Relaxed structures: Pm-3m LuPd(110) on Ia-3 Lu2O3(110)

9 cells of LuPd(110) on 2 of Lu2O3(110), with [2-21] along [001]; the film is strained by +0.5% and +0.5% in the plane and −0.4% along its normal. The learned potential PET-MAD placed the film on the substrate, for up to three pairs of terminations. DFT then relaxed up to 6 Å on each side of the interface, with the rest of the substrate held and the rest of the film rigid, and the same atoms of each slab alone.

The interface (125 Lu, 120 O and 45 Pd atoms), relaxed in r2SCAN+rVV10:
290
Lattice="5.9118 8.3605 0 -11.8235 8.3605 0 0 0 43.2" pbc="T T F"
O -3.636 7.742 7.281
O 5.231 7.742 7.281
O -6.857 9.109 7.28
O 2.011 9.109 7.28
Lu 1.667 4.94 7.353
O -5.064 4.956 7.358
O -0.438 5.33 7.448
O -8.02 13.316 7.358
Lu -1.288 13.3 7.353
O -3.394 13.69 7.448
Lu -7.609 11.172 7.545
Lu 1.258 11.172 7.545
O 1.951 2.932 7.622
Lu -1.708 7.018 7.566
O -1.005 11.293 7.622
Lu -4.664 15.379 7.566
O -2.59 3.157 7.673
Lu -4.771 9.493 7.725
Lu 4.097 9.493 7.725
O -5.546 11.518 7.673
Lu -4.627 6.384 8.859
Lu 4.241 6.384 8.859
O -9.61 8.266 8.89
O -0.742 8.266 8.89
O -6.918 6.172 9.02
O 1.949 6.173 9.02
Lu -1.437 4.136 9.11
Lu -4.393 12.496 9.11
O -0.464 2.188 9.175
Lu -7.423 8.334 9.193
Lu 1.444 8.334 9.193
O -3.42 10.548 9.175
O -2.495 6.112 9.288
O -5.451 14.472 9.288
Lu -10.188 10.306 9.491
Lu -1.321 10.306 9.491
O -7.92 10.463 9.535
O 0.948 10.463 9.535
O -5.255 8.445 9.55
O 3.612 8.445 9.55
O -2.499 3.146 10.9
O -4.913 5.439 10.873
Lu -1.287 7.152 10.852
O -5.455 11.506 10.9
O -7.869 13.799 10.873
Lu -4.243 15.513 10.852
O -0.446 5.077 10.994
O -3.402 13.438 10.994
Lu -1.303 1.327 11.064
Lu -7.19 5.506 11.085
Lu 1.678 5.506 11.085
Lu -4.259 9.687 11.064
O 1.973 3.367 11.153
O -8.06 7.6 11.236
O 0.807 7.6 11.236
O -0.983 11.727 11.153
Lu -4.619 3.291 11.301
O -11.003 9.106 11.25
O -2.136 9.106 11.25
Lu -7.575 11.652 11.301
O -5.079 8.356 12.575
O 3.788 8.356 12.575
Lu -1.674 4.319 12.655
O -2.252 6.504 12.66
Lu -4.63 12.679 12.655
O -5.208 14.865 12.66
O -8.164 10.13 12.81
O 0.703 10.13 12.81
Lu 1.478 2.09 12.895
Lu -4.434 6.27 12.895
Lu 4.434 6.27 12.895
Lu -1.478 10.451 12.895
O -0.704 2.41 12.98
O -3.659 10.771 12.98
O -6.615 6.037 13.13
O 2.252 6.037 13.13
Lu -7.194 8.222 13.135
Lu 1.674 8.222 13.135
O -3.788 4.185 13.214
O -6.744 12.545 13.214
Lu -1.282 0.906 14.465
O 2.123 3.41 14.541
O -0.832 4.946 14.549
Lu -4.238 9.267 14.465
O -0.832 11.77 14.541
O -3.788 13.306 14.549
O -10.852 9.18 14.626
O -1.985 9.18 14.626
Lu -1.674 7.038 14.705
Lu -7.586 11.219 14.705
Lu 1.282 11.219 14.705
Lu -4.63 15.399 14.705
O -8.419 7.459 14.784
O 0.449 7.459 14.784
Lu -7.586 5.364 14.945
Lu 1.282 5.364 14.945
O -3.927 7.134 14.861
O 4.941 7.134 14.861
O -6.361 9.409 14.869
O 2.507 9.409 14.869
O -3.659 4.094 16.195
O -6.615 12.454 16.195
O -0.971 2.046 16.28
Lu 1.282 2.229 16.275
O -3.927 10.406 16.28
Lu -1.674 10.589 16.275
O -6.361 6.411 16.43
O 2.507 6.411 16.43
Lu -1.478 4.18 16.515
Lu -7.39 8.361 16.515
Lu 1.478 8.361 16.515
Lu -4.434 12.541 16.515
O -8.419 10.31 16.6
O 0.449 10.31 16.6
O -1.985 6.315 16.75
O -4.941 14.675 16.75
O 0.704 4.267 16.835
Lu -4.238 6.132 16.755
O -2.252 12.627 16.835
Lu -7.194 14.492 16.755
Lu -4.238 2.997 18.085
Lu -7.194 11.357 18.085
O -8.419 7.312 18.161
O 0.449 7.312 18.161
O -6.361 9.262 18.246
O 2.507 9.262 18.246
O -10.852 9.587 18.169
O -1.985 9.587 18.169
Lu -1.282 1.322 18.325
Lu -7.194 5.503 18.325
Lu 1.674 5.503 18.325
Lu -4.238 9.683 18.325
O -3.927 7.541 18.404
O 4.941 7.541 18.404
O -2.123 3.414 18.481
O -5.079 4.951 18.489
O -5.079 11.775 18.481
O -8.035 13.311 18.489
Lu -10.542 7.454 18.565
Lu -1.674 7.454 18.565
O 0.863 4.185 19.823
O -2.115 12.537 19.844
Lu -7.593 8.492 19.884
Lu 1.273 8.511 19.898
O -8.158 10.68 19.903
O 0.698 10.697 19.899
O -5.201 14.279 20.037
O -2.235 5.964 20.055
Lu -4.431 6.258 20.134
Lu -10.336 10.455 20.108
Lu -1.47 10.451 20.139
Lu -7.39 14.611 20.107
O -6.63 6.582 20.247
O 2.264 6.606 20.229
O -0.689 1.872 20.331
Lu -1.262 4.061 20.339
O -3.647 10.208 20.355
Lu -4.227 12.368 20.381
O -9.719 8.347 20.477
O -0.821 8.381 20.458
Lu 1.7 5.097 21.728
O -4.955 5.003 21.845
O -3.754 7.548 21.777
O 5.091 7.57 21.751
O -6.744 9.121 21.757
O 2.032 9.155 21.827
Lu -1.283 13.412 21.765
O -7.9 13.37 21.855
Lu -4.645 15.312 21.922
O -2.494 3.295 21.979
Lu -1.626 7.071 21.97
Lu -7.583 11.213 21.966
Lu 1.266 11.25 21.966
O -5.444 11.584 22.037
O 1.987 2.946 22.066
O -0.407 5.242 22.071
Lu 4.182 9.537 22.092
O -0.99 11.272 22.145
Lu -4.614 9.484 22.155
O -3.429 13.519 22.16
Lu 4.228 6.481 23.445
O -9.519 8.076 23.433
O -0.493 2.141 23.544
Lu -4.535 6.388 23.509
Lu -1.39 4.176 23.639
O -6.784 6.122 23.633
O 1.987 6.291 23.594
O -0.786 8.286 23.634
O -2.425 6.066 23.717
Lu -7.322 8.264 23.659
O -3.46 10.378 23.705
Lu -10.226 10.156 23.802
Lu -4.424 12.351 23.779
Lu 1.48 8.487 23.859
O 3.687 8.523 23.931
O -8.008 10.358 23.911
O -5.499 14.375 23.901
O -5.207 8.393 23.973
O 0.973 10.667 24.039
Lu -1.336 10.358 24.089
Lu -3.952 15.237 25.184
Lu -1.254 1.364 25.484
Lu -1.622 7.085 25.462
Lu 1.678 5.651 25.621
Lu -6.92 5.396 25.685
Lu -4.459 9.284 25.726
Lu 1.595 11.391 25.948
Lu -7.922 10.66 25.967
Pd 1.262 3.09 26.329
Pd -2.839 11.912 26.264
Pd -1.192 4.379 26.389
Pd -4.248 5.954 26.39
Pd -7.43 7.956 26.524
Pd -5.596 11.994 26.469
Pd 3.017 7.928 26.622
Pd 0.43 8.61 26.564
Pd -10.713 8.797 26.606
Lu -6.756 14.422 26.562
Lu -1.26 10.268 28.08
Lu -2.599 5.469 28.521
Lu 0.668 4.609 28.639
Lu -5.761 6.711 28.564
Lu -9.109 7.507 28.583
Pd -3.449 8.343 28.558
Pd -1.636 2.7 28.678
Pd -4.955 3.811 28.676
Lu 5.28 8.432 28.695
Lu 1.972 9.338 28.701
Pd -6.702 9.514 28.708
Lu -4.376 11.159 28.677
Lu -7.767 12.135 28.744
Pd -2.089 13.165 28.731
Pd 2.999 6.333 28.77
Pd -0.399 7.26 28.773
Pd -10.023 10.306 28.832
Pd -5.365 13.955 28.814
Lu 0.097 2.347 30.997
Lu -3.187 3.276 30.997
Pd 2.396 4.205 30.997
Pd -0.888 5.134 30.997
Pd -4.172 6.063 30.997
Pd -7.457 6.992 30.997
Lu 1.411 6.992 30.997
Pd -10.741 7.921 30.997
Lu -1.873 7.921 30.997
Lu -5.158 8.85 30.997
Pd 3.71 8.85 30.997
Lu -8.442 9.779 30.997
Pd 0.426 9.779 30.997
Pd -2.859 10.708 30.997
Pd -6.143 11.637 30.997
Lu -0.56 12.566 30.997
Lu -3.844 13.495 30.997
Lu -7.128 14.424 30.997
Lu 0.75 4.66 33.338
Lu -2.534 5.59 33.338
Lu -5.819 6.518 33.338
Lu -9.103 7.447 33.338
Lu 5.348 8.376 33.338
Lu 2.064 9.305 33.338
Lu -1.221 10.234 33.338
Lu -4.505 11.163 33.338
Lu -7.789 12.092 33.338
Pd -1.547 2.803 33.475
Pd -4.832 3.732 33.475
Pd 3.051 6.518 33.475
Pd -0.233 7.447 33.475
Pd -3.518 8.376 33.475
Pd -6.802 9.305 33.475
Pd -10.086 10.234 33.475
Pd -2.204 13.021 33.475
Pd -5.488 13.95 33.475
Pd 2.394 4.186 35.546
Pd -0.89 5.115 35.546
Pd -4.174 6.044 35.546
Pd -7.458 6.973 35.546
Pd -10.743 7.902 35.546
Pd 3.708 8.831 35.546
Pd 0.424 9.76 35.546
Pd -2.86 10.689 35.546
Pd -6.145 11.617 35.546
Lu 0.094 2.333 35.799
Lu -3.191 3.262 35.799
Lu 1.407 6.978 35.799
Lu -1.877 7.906 35.799
Lu -5.161 8.835 35.799
Lu -8.446 9.764 35.799
Lu -0.563 12.551 35.799
Lu -3.847 13.48 35.799
Lu -7.132 14.409 35.799

The strained slab of Pm-3m LuPd(110) alone (45 Lu and 45 Pd atoms), relaxed in r2SCAN+rVV10:
90
Lattice="5.9118 8.3605 0 -11.8235 8.3605 0 0 0 23.04" pbc="T T F"
Lu 0.134 2.323 6.747
Lu -3.151 3.252 6.747
Lu 1.447 6.968 6.747
Lu -1.837 7.897 6.747
Lu -5.121 8.826 6.747
Lu -8.406 9.755 6.747
Lu -0.523 12.542 6.747
Lu -3.808 13.47 6.747
Lu -7.092 14.399 6.747
Pd 2.432 4.179 6.975
Pd -0.852 5.108 6.975
Pd -4.137 6.037 6.975
Pd -7.421 6.966 6.975
Pd -10.705 7.895 6.975
Pd 3.746 8.823 6.975
Pd 0.461 9.752 6.975
Pd -2.823 10.681 6.975
Pd -6.107 11.61 6.975
Pd -1.508 2.788 9.068
Pd -4.792 3.717 9.068
Lu 0.791 4.647 9.146
Lu -2.493 5.576 9.146
Lu -5.777 6.505 9.146
Pd 3.09 6.504 9.068
Lu -9.062 7.434 9.146
Pd -0.194 7.433 9.068
Pd -3.479 8.362 9.068
Lu 5.389 8.363 9.146
Pd -6.763 9.291 9.068
Lu 2.105 9.292 9.146
Pd -10.047 10.22 9.068
Lu -1.179 10.221 9.146
Lu -4.464 11.15 9.146
Lu -7.748 12.079 9.146
Pd -2.165 13.007 9.068
Pd -5.449 13.935 9.068
Lu 0.136 2.328 11.519
Lu -3.148 3.257 11.519
Pd 2.435 4.186 11.519
Pd -0.849 5.115 11.519
Pd -4.134 6.044 11.519
Pd -7.418 6.973 11.519
Lu 1.45 6.973 11.519
Pd -10.702 7.902 11.519
Lu -1.835 7.902 11.519
Lu -5.119 8.831 11.519
Pd 3.749 8.831 11.519
Lu -8.403 9.76 11.519
Pd 0.464 9.76 11.519
Pd -2.82 10.689 11.519
Pd -6.104 11.617 11.519
Lu -0.521 12.546 11.519
Lu -3.805 13.475 11.519
Lu -7.09 14.404 11.519
Lu 0.789 4.641 13.859
Lu -2.496 5.57 13.859
Lu -5.78 6.499 13.859
Lu -9.064 7.428 13.859
Lu 5.387 8.357 13.859
Lu 2.102 9.286 13.859
Lu -1.182 10.215 13.859
Lu -4.466 11.144 13.859
Lu -7.75 12.073 13.859
Pd -1.509 2.784 13.996
Pd -4.793 3.713 13.996
Pd 3.089 6.499 13.996
Pd -0.195 7.428 13.996
Pd -3.479 8.357 13.996
Pd -6.763 9.286 13.996
Pd -10.048 10.215 13.996
Pd -2.165 13.002 13.996
Pd -5.45 13.931 13.996
Pd 2.433 4.167 16.067
Pd -0.851 5.096 16.067
Pd -4.136 6.025 16.067
Pd -7.42 6.954 16.067
Pd -10.704 7.883 16.067
Pd 3.747 8.812 16.067
Pd 0.462 9.741 16.067
Pd -2.822 10.669 16.067
Pd -6.106 11.598 16.067
Lu 0.132 2.314 16.321
Lu -3.152 3.243 16.321
Lu 1.446 6.958 16.321
Lu -1.838 7.887 16.321
Lu -5.123 8.816 16.321
Lu -8.407 9.745 16.321
Lu -0.524 12.532 16.321
Lu -3.809 13.461 16.321
Lu -7.093 14.39 16.321

The interface (125 Lu, 120 O and 45 Pd atoms), relaxed in r2SCAN+rVV10:
290
Lattice="5.9118 8.3605 0 -11.8235 8.3605 0 0 0 43.2" pbc="T T F"
O 0.826 4.126 7.18
O -2.13 12.486 7.18
O -8.106 10.649 7.264
O 0.762 10.649 7.264
O -2.43 5.718 7.402
O -6.493 6.754 7.421
O 2.374 6.754 7.421
Lu -7.642 8.573 7.41
Lu 1.225 8.573 7.41
O -5.386 14.079 7.402
Lu 1.488 2.146 7.584
Lu -4.407 6.322 7.621
Lu 4.46 6.322 7.621
Lu -1.467 10.507 7.584
O -0.664 1.874 7.771
Lu -1.201 4.028 7.762
O -9.637 8.367 7.804
O -0.769 8.367 7.804
O -3.62 10.235 7.771
Lu -4.157 12.388 7.762
Lu -7.2 5.172 8.852
Lu 1.668 5.172 8.852
O -3.788 7.588 9.134
O 5.08 7.588 9.134
O -4.957 5.049 9.163
Lu -1.661 7.018 9.182
O -6.746 9.131 9.191
O 2.121 9.131 9.191
O -7.913 13.41 9.163
Lu -4.617 15.379 9.182
Lu -7.57 11.251 9.267
Lu 1.298 11.251 9.267
O -2.498 3.281 9.43
O -0.438 5.22 9.419
O -5.454 11.641 9.43
O -3.393 13.58 9.419
Lu -1.642 1.225 9.526
O 1.997 2.998 9.462
Lu -4.598 9.585 9.526
O -0.959 11.359 9.462
O -9.585 8.261 10.782
O -0.718 8.261 10.782
O -6.9 6.208 10.86
O 1.968 6.208 10.86
Lu -4.64 6.411 10.909
Lu 4.228 6.411 10.909
O -0.435 2.232 11.055
Lu -1.466 4.191 11.126
Lu -7.395 8.357 11.141
Lu 1.472 8.357 11.141
O -3.391 10.593 11.055
Lu -4.421 12.552 11.126
O -2.509 6.129 11.202
O -5.465 14.489 11.202
Lu -10.138 10.319 11.354
Lu -1.271 10.319 11.354
O -7.888 10.516 11.361
O 0.979 10.516 11.361
O -5.194 8.432 11.466
O 3.674 8.432 11.466
Lu -10.15 7.177 12.712
Lu -1.282 7.177 12.712
O -2.507 3.132 12.788
O -4.941 5.407 12.796
O -5.463 11.492 12.788
O -7.896 13.767 12.796
O -0.449 5.082 12.873
O -3.405 13.442 12.873
Lu -1.282 1.322 12.952
O 1.985 3.361 13.031
Lu -7.194 5.503 12.952
Lu 1.674 5.503 12.952
Lu -4.238 9.683 12.952
O -0.971 11.721 13.031
O -8.035 7.595 13.108
O 0.832 7.595 13.108
O -10.991 9.131 13.116
O -2.123 9.131 13.116
Lu -4.63 3.274 13.192
Lu -7.586 11.634 13.192
O -5.079 8.356 14.442
O 3.788 8.356 14.442
Lu -1.674 4.319 14.522
O -2.252 6.504 14.527
Lu -4.63 12.679 14.522
O -5.208 14.865 14.527
O -8.164 10.13 14.677
O 0.703 10.13 14.677
Lu 1.478 2.09 14.762
O -0.704 2.41 14.847
Lu -4.434 6.27 14.762
Lu 4.434 6.27 14.762
Lu -1.478 10.451 14.762
O -3.659 10.771 14.847
O -6.615 6.037 14.997
O 2.252 6.037 14.997
Lu -7.194 8.222 15.002
Lu 1.674 8.222 15.002
O -3.788 4.185 15.082
O -6.744 12.545 15.082
Lu -1.282 0.906 16.332
Lu -4.238 9.267 16.332
O 2.123 3.41 16.408
O -0.832 4.946 16.416
O -0.832 11.77 16.408
O -3.788 13.306 16.416
O -10.852 9.18 16.493
O -1.985 9.18 16.493
Lu -1.674 7.038 16.572
Lu -7.586 11.219 16.572
Lu 1.282 11.219 16.572
Lu -4.63 15.399 16.572
O -3.927 7.134 16.728
O 4.941 7.134 16.728
O -8.419 7.459 16.651
O 0.449 7.459 16.651
O -6.361 9.409 16.736
O 2.507 9.409 16.736
Lu -7.586 5.364 16.812
Lu 1.282 5.364 16.812
O -0.971 2.046 18.147
Lu 1.282 2.229 18.142
O -3.659 4.094 18.062
O -3.927 10.406 18.147
Lu -1.674 10.589 18.142
O -6.615 12.454 18.062
O -6.361 6.411 18.297
O 2.507 6.411 18.297
Lu -1.478 4.18 18.382
Lu -7.39 8.361 18.382
Lu 1.478 8.361 18.382
Lu -4.434 12.541 18.382
O -8.419 10.31 18.467
O 0.449 10.31 18.467
Lu -4.238 6.132 18.622
O -1.985 6.315 18.617
Lu -7.194 14.492 18.622
O -4.941 14.675 18.617
O 0.704 4.267 18.702
O -2.252 12.627 18.702
Lu -4.236 2.997 19.953
O -8.447 7.304 20.01
O 0.474 7.328 20.043
O -10.866 9.541 20.026
O -1.971 9.62 20.039
Lu -7.191 11.355 19.962
O 2.518 9.235 20.108
O -6.359 9.285 20.098
Lu -1.29 1.286 20.174
Lu -7.177 5.518 20.164
Lu 1.673 5.499 20.186
O -3.894 7.596 20.203
Lu -4.232 9.726 20.194
O -2.126 3.393 20.334
O -5.072 4.961 20.295
O 4.945 7.493 20.316
O -8.051 13.297 20.338
Lu -1.65 7.488 20.379
O -5.045 11.824 20.421
Lu -4.651 15.78 20.46
O 0.786 4.173 21.684
Lu -7.619 8.501 21.74
O -8.27 10.689 21.722
O -2.058 12.545 21.717
Lu 1.329 8.485 21.799
O 0.775 10.613 21.767
O -2.204 6.017 21.863
Lu -4.385 6.325 21.941
Lu 1.416 2.062 22.001
O -6.552 6.646 21.991
Lu -1.409 10.454 21.995
O -5.202 14.284 22.04
Lu -7.423 14.539 22.049
O 2.24 6.558 22.086
O -0.753 1.778 22.225
Lu -1.321 4.041 22.224
O -3.604 10.243 22.243
O -0.787 8.382 22.303
O -9.759 8.348 22.382
Lu -4.166 12.42 22.384
O -4.849 4.818 23.237
Lu -6.932 5.077 23.416
O -6.674 9.249 23.423
Lu 1.575 5.081 23.547
Lu -1.615 7.111 23.721
O -3.783 7.493 23.741
O -8.02 13.279 23.728
O 4.927 7.388 23.761
Lu -7.69 11.115 23.808
Lu 1.422 11.26 23.799
Lu -4.704 15.415 23.836
O 1.841 2.947 23.941
O -2.355 3.204 23.902
O -0.59 5.251 23.926
O 2.11 9.04 23.869
Lu -4.692 9.47 23.876
O -0.866 11.26 23.929
Lu 4.248 9.441 24.028
O -5.453 11.611 23.985
O -3.096 13.875 24.047
Lu 4.174 6.089 25.545
Lu -1.687 4.356 25.64
Lu -4.074 6.973 25.846
Lu 1.101 2.805 25.907
Lu 1.533 8.461 25.916
Lu -1.129 10.842 25.919
Lu -5.391 11.699 26.116
Lu -2.5 13.957 26.122
Pd -0.344 0.434 26.425
Pd -5.753 4.986 26.442
Pd 1.187 5.664 26.395
Pd -1.322 8.004 26.395
Pd -6.456 8.841 26.481
Pd -3.62 9.631 26.513
Pd 1.766 11.105 26.635
Pd -8.12 11.345 26.632
Lu -9.352 8.558 26.735
Pd -5.028 14.446 26.666
Lu -2.005 1.652 28.294
Lu -6.062 7.049 28.531
Pd 2.856 7.287 28.514
Pd -0.77 4.213 28.609
Lu 2.201 4.455 28.608
Lu -0.093 6.944 28.578
Lu -3.892 4.419 28.679
Pd -3.067 7.127 28.733
Pd -6.726 12.841 28.691
Pd 1.15 1.674 28.752
Pd 0.87 9.7 28.807
Lu -1.967 9.775 28.778
Lu -7.643 10.008 28.828
Pd -1.044 12.539 28.816
Lu -3.896 12.629 28.794
Lu -6.051 15.615 28.758
Pd -8.927 6.994 28.869
Pd -4.9 9.841 28.882
Pd -2.923 2.923 31.061
Lu 0.033 2.923 31.061
Lu -7.85 5.71 31.061
Pd -4.894 5.71 31.061
Lu -1.938 5.71 31.061
Pd 1.018 5.71 31.061
Lu 3.974 5.71 31.061
Lu -9.82 8.496 31.061
Pd -6.865 8.496 31.061
Lu -3.909 8.496 31.061
Pd -0.953 8.496 31.061
Lu 2.003 8.496 31.061
Pd 4.959 8.496 31.061
Pd -8.835 11.283 31.061
Lu -5.879 11.283 31.061
Pd -2.923 11.283 31.061
Lu 0.032 11.283 31.061
Pd -4.894 14.07 31.061
Lu -1.945 1.523 33.401
Lu -3.916 4.309 33.401
Lu 1.996 4.309 33.401
Lu -5.886 7.096 33.401
Lu 0.025 7.096 33.401
Lu -7.857 9.883 33.401
Lu -1.945 9.883 33.401
Lu -3.916 12.67 33.401
Lu -5.886 15.457 33.401
Pd 1.01 1.524 33.538
Pd -0.961 4.311 33.538
Pd -8.843 7.098 33.538
Pd -2.931 7.098 33.538
Pd 2.981 7.098 33.538
Pd -4.902 9.885 33.538
Pd 1.01 9.885 33.538
Pd -6.872 12.672 33.538
Pd -0.96 12.672 33.538
Pd -2.941 2.915 35.609
Pd -4.911 5.702 35.609
Pd 1 5.702 35.609
Pd -6.882 8.488 35.609
Pd -0.97 8.488 35.609
Pd 4.942 8.488 35.609
Pd -8.853 11.275 35.609
Pd -2.941 11.275 35.609
Pd -4.911 14.062 35.609
Lu 0.02 2.915 35.863
Lu -7.862 5.702 35.863
Lu -1.95 5.702 35.863
Lu 3.961 5.702 35.863
Lu -9.833 8.488 35.863
Lu -3.921 8.488 35.863
Lu 1.991 8.488 35.863
Lu -5.892 11.275 35.863
Lu 0.02 11.275 35.863
